Relaxed surfaces of ZrTc4Ge2 (P42/mnm)

Miller indices refer to the conventional cell with roughly a = 7.3 Å, c = 4.1 Å. A slab's termination, or an adsorbate's site, needn't be the most stable one. Unless it was free, the lattice is the bulk crystal's, which may come from another functional.

A (110) slab (8 Ge, 16 Tc and 4 Zr atoms), relaxed in RPBE with the first 13 atoms held:
28
Lattice="4.1864 0 0 0 10.4355 0 0 0 24.0992" pbc="T T F"
Tc 2.093 1.336 9.845
Tc 2.093 9.099 9.845
Tc 2.093 3.881 10.373
Tc 2.093 6.554 10.373
Ge 0 0 10.59
Tc 0 2.345 11.381
Tc 0 8.09 11.381
Zr 2.093 0 12.718
Ge 2.093 3.09 12.718
Zr 0 5.218 12.718
Ge 2.093 7.345 12.718
Tc 0 2.345 14.054
Tc 0 8.09 14.054
Ge 2.093 2.174 7.409
Ge 2.093 8.261 7.409
Zr 0 0 7.789
Zr 2.093 5.218 7.855
Tc 0 2.841 8.792
Tc 0 7.595 8.792
Ge 0 5.218 9.675
Tc 2.093 3.971 15.096
Tc 2.093 6.465 15.096
Tc 2.093 1.216 15.42
Tc 2.093 9.219 15.42
Ge 0 5.218 16.196
Tc 0 2.595 16.365
Tc 0 7.84 16.365
Ge 0 0 16.604

A (110) slab (8 Ge, 16 Tc and 4 Zr atoms), relaxed in RPBE with the first 18 atoms held:
28
Lattice="4.1864 0 0 0 10.4355 0 0 0 24.0992" pbc="T T F"
Ge 2.093 2.174 6.159
Ge 2.093 8.261 6.159
Zr 0 0 6.539
Zr 2.093 5.218 6.605
Tc 0 2.841 7.542
Tc 0 7.595 7.542
Ge 0 5.218 8.425
Tc 2.093 1.336 8.595
Tc 2.093 9.099 8.595
Tc 2.093 3.881 9.123
Tc 2.093 6.554 9.123
Ge 0 0 9.34
Tc 0 2.345 10.131
Tc 0 8.09 10.131
Zr 2.093 0 11.468
Ge 2.093 3.09 11.468
Zr 0 5.218 11.468
Ge 2.093 7.345 11.468
Tc 0 2.288 12.669
Tc 0 8.147 12.669
Tc 2.093 3.956 13.814
Tc 2.093 6.479 13.814
Tc 2.093 1.218 14.117
Tc 2.093 9.218 14.117
Ge 0 5.218 14.909
Tc 0 2.592 15.021
Tc 0 7.844 15.021
Ge 0 0 15.291

A (110) slab (8 Ge, 16 Tc and 4 Zr atoms), relaxed in RPBE with the first 16 atoms held:
28
Lattice="4.1864 0 0 0 10.4355 0 0 0 24.0992" pbc="T T F"
Ge 0 0 6.245
Tc 0 2.595 6.485
Tc 0 7.84 6.485
Ge 0 5.218 6.653
Tc 2.093 1.216 7.43
Tc 2.093 9.219 7.43
Tc 2.093 3.971 7.753
Tc 2.093 6.465 7.753
Tc 0 2.345 8.795
Tc 0 8.09 8.795
Zr 2.093 0 10.131
Ge 2.093 3.09 10.131
Zr 0 5.218 10.131
Ge 2.093 7.345 10.131
Tc 0 2.345 11.468
Tc 0 8.09 11.468
Ge 0 0 12.22
Tc 2.093 3.835 12.472
Tc 2.093 6.6 12.472
Tc 2.093 1.325 13.115
Ge 0 5.218 13.147
Tc 2.093 9.111 13.115
Tc 0 2.822 14.075
Tc 0 7.613 14.075
Zr 2.093 5.218 14.974
Zr 0 0 15.087
Ge 2.093 2.209 15.509
Ge 2.093 8.226 15.509

A (110) slab with N added as an adsorbate (16 Ge, 1 N, 32 Tc and 8 Zr atoms), relaxed in RPBE with the first 32 atoms held:
57
Lattice="8.3729 0 0 0 10.4355 0 0 0 24.0992" pbc="T T F"
Ge 0 0 6.245
Ge 4.186 0 6.245
Tc 0 2.595 6.485
Tc 4.186 2.595 6.485
Tc 0 7.84 6.485
Tc 4.186 7.84 6.485
Ge 0 5.218 6.653
Ge 4.186 5.218 6.653
Tc 2.093 1.216 7.43
Tc 6.28 1.216 7.43
Tc 2.093 9.219 7.43
Tc 6.28 9.219 7.43
Tc 2.093 3.971 7.753
Tc 6.28 3.971 7.753
Tc 2.093 6.465 7.753
Tc 6.28 6.465 7.753
Tc 0 2.345 8.795
Tc 4.186 2.345 8.795
Tc 0 8.09 8.795
Tc 4.186 8.09 8.795
Zr 2.093 0 10.131
Zr 6.28 0 10.131
Ge 2.093 3.09 10.131
Ge 6.28 3.09 10.131
Zr 0 5.218 10.131
Zr 4.186 5.218 10.131
Ge 2.093 7.345 10.131
Ge 6.28 7.345 10.131
Tc 0 2.345 11.468
Tc 4.186 2.345 11.468
Tc 0 8.09 11.468
Tc 4.186 8.09 11.468
Ge 0 0.004 12.217
Ge 4.186 0.005 12.239
Tc 2.149 6.497 12.449
Tc 6.224 6.497 12.449
Tc 2.143 3.863 12.483
Tc 6.23 3.863 12.483
Ge 0 5.131 12.955
Tc 2.087 1.311 13.106
Tc 6.286 1.311 13.106
Tc 2.089 9.054 13.077
Tc 6.284 9.054 13.077
Ge 4.186 5.129 13.527
Tc 0 7.508 13.958
Tc 4.186 7.593 13.972
Tc 4.186 2.686 14.098
Tc 0 2.71 14.173
Zr 4.186 10.243 15.118
Zr 0 10.346 15.094
Zr 1.752 4.991 15.173
Zr 6.621 4.991 15.173
Ge 2.063 8.079 15.441
Ge 6.31 8.079 15.441
Ge 2.14 1.879 15.562
Ge 6.233 1.879 15.562
N 0 4.269 15.798

A (110) slab with N added as an adsorbate (16 Ge, 1 N, 32 Tc and 8 Zr atoms), relaxed in RPBE with the first 36 atoms held:
57
Lattice="8.3729 0 0 0 10.4355 0 0 0 24.0992" pbc="T T F"
Ge 2.093 2.174 6.159
Ge 6.28 2.174 6.159
Ge 2.093 8.261 6.159
Ge 6.28 8.261 6.159
Zr 0 0 6.539
Zr 4.186 0 6.539
Zr 2.093 5.218 6.605
Zr 6.28 5.218 6.605
Tc 0 2.841 7.542
Tc 4.186 2.841 7.542
Tc 0 7.595 7.542
Tc 4.186 7.595 7.542
Ge 0 5.218 8.425
Ge 4.186 5.218 8.425
Tc 2.093 1.336 8.595
Tc 6.28 1.336 8.595
Tc 2.093 9.099 8.595
Tc 6.28 9.099 8.595
Tc 2.093 3.881 9.123
Tc 6.28 3.881 9.123
Tc 2.093 6.554 9.123
Tc 6.28 6.554 9.123
Ge 0 0 9.34
Ge 4.186 0 9.34
Tc 0 2.345 10.131
Tc 4.186 2.345 10.131
Tc 0 8.09 10.131
Tc 4.186 8.09 10.131
Zr 2.093 0 11.468
Zr 6.28 0 11.468
Ge 2.093 3.09 11.468
Ge 6.28 3.09 11.468
Zr 0 5.218 11.468
Zr 4.186 5.218 11.468
Ge 2.093 7.345 11.468
Ge 6.28 7.345 11.468
Tc 4.194 2.259 12.7
Tc 8.366 2.259 12.7
Tc 0.005 8.155 12.67
Tc 4.182 8.155 12.67
Tc 6.28 3.949 13.845
Tc 2.093 4.07 13.779
Tc 2.093 6.515 13.812
Tc 6.28 6.522 13.806
Tc 2.093 1.222 14.033
Tc 6.28 1.284 14.131
Tc 6.28 9.258 14.138
Tc 2.093 9.259 14.173
Ge 4.227 5.331 14.903
Ge 8.332 5.331 14.903
Tc 4.202 7.956 15.033
Tc 8.357 7.956 15.033
Tc 0.089 2.742 15.062
Tc 4.097 2.742 15.062
Ge 4.212 0.107 15.259
Ge 8.348 0.107 15.259
N 2.093 2.827 15.438

A (110) slab (16 Ge, 32 Tc and 8 Zr atoms), relaxed in RPBE with the first 32 atoms held:
56
Lattice="8.3729 0 0 0 10.4355 0 0 0 24.0992" pbc="T T F"
Ge 0 0 6.245
Ge 4.186 0 6.245
Tc 0 2.595 6.485
Tc 4.186 2.595 6.485
Tc 0 7.84 6.485
Tc 4.186 7.84 6.485
Ge 0 5.218 6.653
Ge 4.186 5.218 6.653
Tc 2.093 1.216 7.43
Tc 6.28 1.216 7.43
Tc 2.093 9.219 7.43
Tc 6.28 9.219 7.43
Tc 2.093 3.971 7.753
Tc 6.28 3.971 7.753
Tc 2.093 6.465 7.753
Tc 6.28 6.465 7.753
Tc 0 2.345 8.795
Tc 4.186 2.345 8.795
Tc 0 8.09 8.795
Tc 4.186 8.09 8.795
Zr 2.093 0 10.131
Zr 6.28 0 10.131
Ge 2.093 3.09 10.131
Ge 6.28 3.09 10.131
Zr 0 5.218 10.131
Zr 4.186 5.218 10.131
Ge 2.093 7.345 10.131
Ge 6.28 7.345 10.131
Tc 0 2.345 11.468
Tc 4.186 2.345 11.468
Tc 0 8.09 11.468
Tc 4.186 8.09 11.468
Ge 0 0.001 12.211
Ge 4.186 0 12.212
Tc 2.093 3.803 12.473
Tc 6.28 3.803 12.473
Tc 2.093 6.566 12.478
Tc 6.28 6.566 12.478
Tc 2.093 1.302 13.124
Tc 6.28 1.302 13.124
Tc 2.093 9.089 13.085
Tc 6.28 9.089 13.085
Ge 0 5.151 13.155
Ge 4.186 5.152 13.15
Tc 0 2.753 14.099
Tc 4.186 2.755 14.098
Tc 0 7.526 14.054
Tc 4.186 7.526 14.053
Zr 2.096 5.093 14.98
Zr 6.277 5.093 14.98
Zr 0 10.371 15.071
Zr 4.186 10.372 15.072
Ge 2.094 2.093 15.549
Ge 6.279 2.093 15.549
Ge 2.094 8.114 15.452
Ge 6.279 8.114 15.452

A (210) slab with N added as an adsorbate (24 Ge, 1 N, 48 Tc and 12 Zr atoms), relaxed in RPBE with the first 55 atoms held:
85
Lattice="8.3729 0 0 0 16.5 0 0 0 24.9" pbc="T T F"
Ge 4.201 9.141 6.469
Ge 8.359 9.141 6.469
Zr 2.093 15.284 6.645
Ge 2.093 1.519 7.012
Tc 2.093 7.715 6.971
Tc 6.28 7.713 7.005
Tc 0.02 11.74 7.03
Tc 4.167 11.74 7.03
Ge 6.28 1.07 7.164
Tc 2.093 10.28 7.415
Tc 6.28 10.293 7.476
Tc 0.008 6.69 7.848
Tc 4.178 6.69 7.848
Ge 4.309 14.154 7.821
Ge 8.25 14.154 7.821
Ge 6.28 5.152 8.039
Zr 4.241 3.148 8.051
Zr 8.319 3.148 8.051
Ge 2.093 5.148 8.079
Tc 0.09 0.142 8.205
Tc 4.096 0.142 8.205
Tc 2.093 12.643 8.645
Tc 6.28 12.671 8.616
Tc 0.038 10.816 9.229
Tc 4.148 10.816 9.229
Tc 6.28 15.223 9.176
Tc 2.093 15.025 9.317
Tc 2.093 1.271 9.552
Zr 2.093 8.29 9.608
Zr 6.28 8.255 9.619
Tc 6.28 1.371 9.682
Tc 4.192 5.538 9.948
Tc 8.367 5.538 9.948
Tc 2.093 3.919 10.372
Tc 6.28 3.943 10.411
Ge 6.28 11.122 10.596
Ge 2.093 11.165 10.73
Tc 0.012 16.399 10.749
Tc 4.174 16.399 10.749
Ge 0.019 2.424 10.825
Ge 4.168 2.424 10.825
Zr 0 13.2 11.2
Zr 4.186 13.2 11.2
Ge 4.205 7.476 11.575
Ge 8.354 7.476 11.575
Tc 4.198 10.001 11.651
Tc 8.361 10.001 11.651
Ge 6.28 15.235 11.67
Ge 2.093 15.278 11.804
Tc 2.093 5.957 11.989
Tc 6.28 5.981 12.028
Tc 0.006 4.362 12.452
Tc 4.181 4.362 12.452
Tc 2.093 8.529 12.718
Tc 6.28 8.629 12.848
Zr 6.284 1.673 12.749
Zr 2.089 1.666 12.762
Tc 6.35 11.354 13.038
Tc 2.006 11.174 13.201
Tc 8.34 15.596 13.181
Tc 4.229 15.61 13.288
Tc 6.346 13.742 13.721
Tc 2.034 13.728 13.795
Ge 4.104 12.268 14.031
Tc 8.278 9.745 14.189
Tc 4.282 9.765 14.19
Ge 2.096 4.801 14.378
Ge 6.284 4.756 14.355
Zr 4.224 6.786 14.351
Zr 8.341 6.778 14.352
Tc 0.007 3.203 14.54
Tc 4.186 3.247 14.562
Ge 0.111 12.162 14.742
Tc 2.076 16.084 14.814
Tc 6.305 16.149 14.813
Ge 2.109 8.954 15.228
Tc 2.07 2.192 15.377
Tc 6.312 2.167 15.395
Ge 6.278 8.563 15.423
Tc 8.337 14.584 15.388
Ge 4.169 0.689 15.558
Tc 4.465 14.188 15.583
Ge 0.024 0.675 15.927
Zr 5.982 11.539 15.895
N 5.016 13.148 16.888

A (210) slab with N added as an adsorbate (24 Ge, 1 N, 48 Tc and 12 Zr atoms), relaxed in RPBE with the first 55 atoms held:
85
Lattice="8.3729 0 0 0 16.5 0 0 0 24.9" pbc="T T F"
Ge 4.201 9.141 6.469
Ge 8.359 9.141 6.469
Zr 2.093 15.284 6.645
Ge 2.093 1.519 7.012
Tc 2.093 7.715 6.971
Tc 6.28 7.713 7.005
Tc 0.02 11.74 7.03
Tc 4.167 11.74 7.03
Ge 6.28 1.07 7.164
Tc 2.093 10.28 7.415
Tc 6.28 10.293 7.476
Tc 0.008 6.69 7.848
Tc 4.178 6.69 7.848
Ge 4.309 14.154 7.821
Ge 8.25 14.154 7.821
Ge 6.28 5.152 8.039
Zr 4.241 3.148 8.051
Zr 8.319 3.148 8.051
Ge 2.093 5.148 8.079
Tc 0.09 0.142 8.205
Tc 4.096 0.142 8.205
Tc 2.093 12.643 8.645
Tc 6.28 12.671 8.616
Tc 0.038 10.816 9.229
Tc 4.148 10.816 9.229
Tc 6.28 15.223 9.176
Tc 2.093 15.025 9.317
Tc 2.093 1.271 9.552
Zr 2.093 8.29 9.608
Zr 6.28 8.255 9.619
Tc 6.28 1.371 9.682
Tc 4.192 5.538 9.948
Tc 8.367 5.538 9.948
Tc 2.093 3.919 10.372
Tc 6.28 3.943 10.411
Ge 6.28 11.122 10.596
Ge 2.093 11.165 10.73
Tc 0.012 16.399 10.749
Tc 4.174 16.399 10.749
Ge 0.019 2.424 10.825
Ge 4.168 2.424 10.825
Zr 0 13.2 11.2
Zr 4.186 13.2 11.2
Ge 4.205 7.476 11.575
Ge 8.354 7.476 11.575
Tc 4.198 10.001 11.651
Tc 8.361 10.001 11.651
Ge 6.28 15.235 11.67
Ge 2.093 15.278 11.804
Tc 2.093 5.957 11.989
Tc 6.28 5.981 12.028
Tc 0.006 4.362 12.452
Tc 4.181 4.362 12.452
Tc 2.093 8.529 12.718
Tc 6.28 8.629 12.848
Zr 2.093 1.636 12.801
Zr 6.28 1.578 12.784
Tc 6.28 11.321 13.089
Tc 2.093 11.145 13.162
Tc 4.227 15.588 13.202
Tc 8.332 15.588 13.202
Tc 6.28 13.756 13.731
Tc 2.093 13.768 13.81
Tc 4.242 9.714 14.181
Tc 8.318 9.714 14.181
Ge 2.093 4.777 14.347
Ge 6.28 4.752 14.344
Zr 4.216 6.763 14.367
Zr 8.343 6.763 14.367
Ge 0.227 12.138 14.544
Ge 3.959 12.138 14.544
Tc 4.188 3.218 14.556
Tc 8.371 3.218 14.556
Tc 2.093 16.057 14.956
Tc 6.28 16.035 15.114
Ge 2.093 8.703 15.236
Tc 2.093 2.203 15.406
Tc 6.28 2.162 15.38
Ge 6.28 8.612 15.411
Tc 4.215 14.479 15.381
Tc 8.345 14.479 15.381
Ge 0.023 0.718 15.796
Ge 4.163 0.718 15.796
Zr 6.28 11.831 15.852
N 6.28 13.983 15.871

A (210) slab (24 Ge, 48 Tc and 12 Zr atoms), relaxed in RPBE with the first 55 atoms held:
84
Lattice="8.3729 0 0 0 16.5 0 0 0 24.9" pbc="T T F"
Ge 4.201 9.141 6.469
Ge 8.359 9.141 6.469
Zr 2.093 15.284 6.645
Ge 2.093 1.519 7.012
Tc 2.093 7.715 6.971
Tc 6.28 7.713 7.005
Tc 0.02 11.74 7.03
Tc 4.167 11.74 7.03
Ge 6.28 1.07 7.164
Tc 2.093 10.28 7.415
Tc 6.28 10.293 7.476
Tc 0.008 6.69 7.848
Tc 4.178 6.69 7.848
Ge 4.309 14.154 7.821
Ge 8.25 14.154 7.821
Ge 6.28 5.152 8.039
Zr 4.241 3.148 8.051
Zr 8.319 3.148 8.051
Ge 2.093 5.148 8.079
Tc 0.09 0.142 8.205
Tc 4.096 0.142 8.205
Tc 2.093 12.643 8.645
Tc 6.28 12.671 8.616
Tc 0.038 10.816 9.229
Tc 4.148 10.816 9.229
Tc 6.28 15.223 9.176
Tc 2.093 15.025 9.317
Tc 2.093 1.271 9.552
Zr 2.093 8.29 9.608
Zr 6.28 8.255 9.619
Tc 6.28 1.371 9.682
Tc 4.192 5.538 9.948
Tc 8.367 5.538 9.948
Tc 2.093 3.919 10.372
Tc 6.28 3.943 10.411
Ge 6.28 11.122 10.596
Ge 2.093 11.165 10.73
Tc 0.012 16.399 10.749
Tc 4.174 16.399 10.749
Ge 0.019 2.424 10.825
Ge 4.168 2.424 10.825
Zr 0 13.2 11.2
Zr 4.186 13.2 11.2
Ge 4.205 7.476 11.575
Ge 8.354 7.476 11.575
Tc 4.198 10.001 11.651
Tc 8.361 10.001 11.651
Ge 6.28 15.235 11.67
Ge 2.093 15.278 11.804
Tc 2.093 5.957 11.989
Tc 6.28 5.981 12.028
Tc 0.006 4.362 12.452
Tc 4.181 4.362 12.452
Tc 2.093 8.529 12.718
Tc 6.28 8.629 12.848
Zr 6.28 1.621 12.784
Zr 2.093 1.651 12.779
Tc 6.28 11.381 13.084
Tc 2.093 11.181 13.223
Tc 4.224 15.59 13.171
Tc 8.335 15.59 13.171
Tc 2.093 13.73 13.78
Tc 6.28 13.757 13.751
Tc 4.278 9.767 14.196
Tc 8.281 9.767 14.196
Ge 6.28 4.75 14.319
Zr 0.04 6.757 14.344
Zr 4.147 6.757 14.344
Ge 2.093 4.755 14.356
Tc 4.192 3.206 14.553
Tc 8.367 3.206 14.553
Ge 0.128 12.25 14.59
Ge 4.058 12.25 14.59
Tc 2.093 16.116 14.914
Tc 6.28 16.132 14.968
Ge 2.093 8.861 15.232
Tc 2.093 2.192 15.396
Tc 6.28 2.186 15.426
Ge 6.28 8.397 15.39
Tc 4.212 14.663 15.37
Tc 8.347 14.663 15.37
Zr 6.28 11.131 15.76
Ge 0.015 0.755 15.938
Ge 4.172 0.755 15.938
